Relaxed point defects in Ba2Zr5N8 (Cm)

Each is one defect in a periodic cell, named by the atoms that it adds and removes. Nearby atoms may have rearranged, and its site needn't be the most stable one. Unless it was free, the lattice is the bulk crystal's, which may come from another functional.

One interstitial He atom (Ba4HeN16Zr10), relaxed in r2SCAN with the lattice free:
31
Lattice="0 6.6358 -0.0002 7.9241 -1.6589 -0.0495 -0.7508 -4.9765 -8.9191" pbc="T T T"
He -0.746 1.657 -8.914
N 4.362 -3.32 -8.807
N 4.359 -0.004 -8.807
Zr 2.402 -3.322 -7.772
Zr 2.403 -0.005 -7.773
Ba 5.862 -4.971 -7.17
Ba 5.861 -1.667 -7.169
N 0.532 -3.321 -6.717
N 0.531 -0.002 -6.716
N 2.982 -1.66 -5.866
N 2.982 1.658 -5.866
Zr 0.881 -1.661 -5.417
Zr 0.881 1.656 -5.418
N 5.789 -3.319 -4.98
N 5.79 -0.001 -4.984
Zr 3.831 -3.318 -4.466
Zr 3.831 0 -4.468
N 0.691 -0.003 -3.887
N 0.689 3.316 -3.89
Zr 6.507 -1.662 -3.492
Zr 6.506 1.656 -3.493
N 4.09 -1.659 -2.961
N 4.09 1.658 -2.962
N 6.613 -0.003 -2.175
N 6.612 3.316 -2.175
Ba 1.32 1.663 -1.813
Ba 1.319 4.968 -1.812
Zr 4.734 -0.006 -1.182
Zr 4.737 3.313 -1.181
N 2.778 -0.004 -0.095
N 2.771 3.314 -0.097
